Relaxed point defects in ZnBe3Te4 (P-43m)

Each is one defect in a periodic cell, named by the atoms that it adds and removes. Nearby atoms may have rearranged, and its site needn't be the most stable one. Unless it was free, the lattice is the bulk crystal's, which may come from another functional.

One interstitial H atom (Be18HTe24Zn6, charge +1), loosely relaxed in r2SCAN:
49
Lattice="-5.7769 -5.7769 5.7769 -5.7769 5.7769 5.7769 -5.7769 0 -11.5539" pbc="T T T"
Te -7.31 -1.528 -9.997
Be -8.681 0.038 -8.64
Te -10.06 -1.484 -7.262
Te -7.28 1.505 -7.233
Be -8.634 -2.85 -5.83
Zn -11.556 0.006 -5.75
Zn -5.786 -0.01 -5.75
Be -8.658 2.885 -5.712
H -11.051 -5.261 -4.702
Te -13.047 -1.492 -4.249
Te -7.291 -1.509 -4.24
Te -10.053 1.495 -4.249
Te -9.922 -4.141 -4.07
Be -5.766 -2.889 -2.854
Be -14.425 0.031 -2.883
Be -2.917 0.006 -2.89
Be -11.523 2.882 -2.858
Be -11.595 -2.8 -2.765
Be -8.665 0.017 -2.85
Be -5.773 2.888 -2.849
Te -15.772 -1.534 -1.516
Te -4.277 -1.492 -1.478
Te -13.037 1.497 -1.476
Te -7.275 1.505 -1.47
Te -10.051 4.277 -1.456
Te -7.243 -4.262 -1.426
Te -10.044 -1.461 -1.43
Zn -5.787 -0.01 0.012
Be -8.658 2.883 0.038
Be -8.667 -2.884 0.051
Zn -11.553 0.023 0.066
Te -10.077 -4.277 1.517
Te -13.048 -1.489 1.543
Te -7.279 -1.488 1.53
Te -10.046 1.509 1.541
Te -4.284 1.49 1.506
Te -7.278 4.279 1.533
Be -5.763 -2.871 2.886
Be -8.663 0.006 2.923
Be -5.777 2.867 2.891
Be -14.362 -0.032 3.014
Te -7.312 -4.23 4.261
Te -10.048 -1.497 4.308
Te -7.271 1.501 4.306
Zn -6.098 5.446 5.435
Be -8.682 -2.877 5.822
Zn -11.539 -0.024 5.824
Be -8.69 2.87 5.785
Te -10.054 1.5 7.299

One interstitial H atom (Be18HTe24Zn6, charge -1), loosely relaxed in r2SCAN:
49
Lattice="-5.7769 -5.7769 5.7769 -5.7769 5.7769 5.7769 -5.7769 0 -11.5539" pbc="T T T"
Te -7.272 -1.464 -10.045
Te -7.297 1.525 -7.289
Zn -5.754 0.056 -5.804
Be -8.67 2.903 -5.767
Be -8.082 -3.397 -5.172
Te -7.298 -1.314 -4.252
Te -10.084 1.531 -4.278
Te -10.098 -4.342 -4.201
Be -11.578 -2.874 -2.9
Be -11.587 2.897 -2.888
Be -2.877 0.022 -2.815
Be -8.714 0.072 -2.849
Te -7.352 -4.345 -1.457
Te -10.033 -1.534 -1.532
Te -4.237 -1.487 -1.505
Te -13.026 1.461 -1.519
Te -7.279 1.529 -1.477
Te -10.099 4.213 -1.443
Be -8.666 -2.876 0.011
Zn -11.504 -0.061 -0.043
Zn -5.709 -0.004 -0.041
Be -8.652 2.896 0.039
H -12.967 1.602 1.406
Te -10.042 -4.259 1.517
Te -13.069 -1.495 1.514
Te -7.274 -1.462 1.463
Te -10.033 1.468 1.472
Te -4.274 1.547 1.482
Te -7.271 4.316 1.513
Be -12.164 2.375 2.299
Be -11.564 -2.878 2.889
Be -5.756 -2.798 2.869
Be -8.65 0.018 2.886
Be -2.947 0.016 2.881
Be -5.782 2.903 2.879
Be -14.528 -0.076 2.975
Te -4.257 -1.492 4.236
Te -7.239 -4.218 4.27
Te -10.043 -1.48 4.264
Te -7.271 1.523 4.278
Zn -5.731 -0.014 5.699
Zn -5.783 -5.772 5.752
Be -8.654 -2.861 5.77
Zn -11.523 0.01 5.783
Be -8.653 2.966 5.761
Te -7.266 -1.463 7.252
Te -10.046 1.539 7.257
Be -8.677 0.022 8.644
Te -10.05 -1.484 10.04

One interstitial H atom (Be36HTe48Zn12, atomic moments summing to 0.6 μB), relaxed in r2SCAN:
97
Lattice="5.7769 11.5539 5.7769 5.7769 5.7769 -11.5539 -5.7769 11.5539 -5.7769" pbc="T T T"
H 0.602 17.814 -16.453
Te 1.49 15.848 -13.066
Zn 0.004 11.559 -11.558
Be 2.882 14.448 -11.565
Zn 0 17.346 -11.56
Be 2.892 8.656 -11.544
Be -2.887 14.443 -11.549
Be 2.899 20.231 -11.533
Te 4.289 10.054 -10.054
Te 1.505 13.057 -10.06
Te -1.493 15.835 -10.06
Te 4.277 15.831 -10.063
Te 1.505 18.835 -10.053
Te 7.277 18.834 -10.05
Te 7.278 24.608 -10.05
Te 4.289 21.617 -10.044
Be 0.004 8.664 -8.663
Be 2.888 11.55 -8.67
Be 0.005 14.438 -8.672
Be 5.771 14.437 -8.673
Be 2.891 17.326 -8.669
Be 0.001 20.215 -8.664
Be 5.784 20.218 -8.659
Be 2.884 23.101 -8.656
Be 8.665 23.102 -8.662
Be 5.77 25.988 -8.673
Be 5.787 8.73 -8.604
Te 4.276 7.28 -7.298
Te 1.498 10.057 -7.276
Te -1.506 13.06 -7.285
Te 4.269 13.058 -7.286
Te 1.503 15.825 -7.283
Te 7.26 15.822 -7.278
Te 4.276 18.835 -7.285
Te 1.493 21.608 -7.27
Te 7.28 21.608 -7.266
Te 4.273 24.61 -7.275
Te 7.278 10.106 -7.219
Zn 11.284 17.052 -6.008
Zn -0.009 5.782 -5.77
Be -2.895 8.664 -5.77
Be 2.883 8.652 -5.781
Zn -0.003 11.565 -5.778
Be 2.89 14.44 -5.775
Be 8.599 14.379 -5.774
Be -2.827 14.502 -5.791
Zn 5.777 17.335 -5.786
Zn 0.032 17.358 -5.804
Be 2.9 20.225 -5.78
Zn 5.735 11.571 -5.747
Te 1.497 7.276 -4.273
Te 4.264 10.038 -4.277
Te -1.503 10.07 -4.281
Te 1.501 13.057 -4.273
Te 9.95 15.733 -4.265
Te 4.283 15.835 -4.282
Te -1.449 15.877 -4.283
Te 1.53 18.823 -4.297
Te 7.277 18.829 -4.276
Te 4.288 21.613 -4.28
Te 7.237 13.031 -4.246
Te -4.019 13.322 -4.036
Be 0.009 2.88 -2.891
Be 2.888 5.773 -2.892
Be -0.002 8.67 -2.893
Be 2.885 11.546 -2.888
Be 5.768 14.447 -2.874
Be 0.019 14.455 -2.882
Be -2.883 17.331 -2.885
Be 2.898 17.327 -2.888
Be 8.651 17.319 -2.893
Be 0.007 20.183 -2.925
Be 2.887 23.106 -2.897
Be -2.822 11.57 -2.825
Te 1.51 21.557 -1.556
Te 1.5 4.278 -1.498
Te -1.506 7.283 -1.51
Te 4.271 7.28 -1.507
Te 1.494 10.054 -1.497
Te -1.452 13.077 -1.454
Te 4.266 13.055 -1.5
Te 1.509 15.84 -1.488
Te 7.268 15.836 -1.485
Te -1.506 18.83 -1.506
Te 4.274 18.84 -1.498
Zn -0.002 5.783 -0.008
Be 2.885 8.66 -0.003
Zn 0.021 11.551 0.021
Zn 5.767 11.557 0.001
Be 2.891 14.439 0.009
Zn -0.002 17.337 -0.003
Te 1.5 7.272 1.499
Te 4.278 10.047 1.489
Te 7.279 13.052 1.499
Te 4.282 15.831 1.504
Be 2.87 11.544 2.871
Te 4.239 13.063 4.235
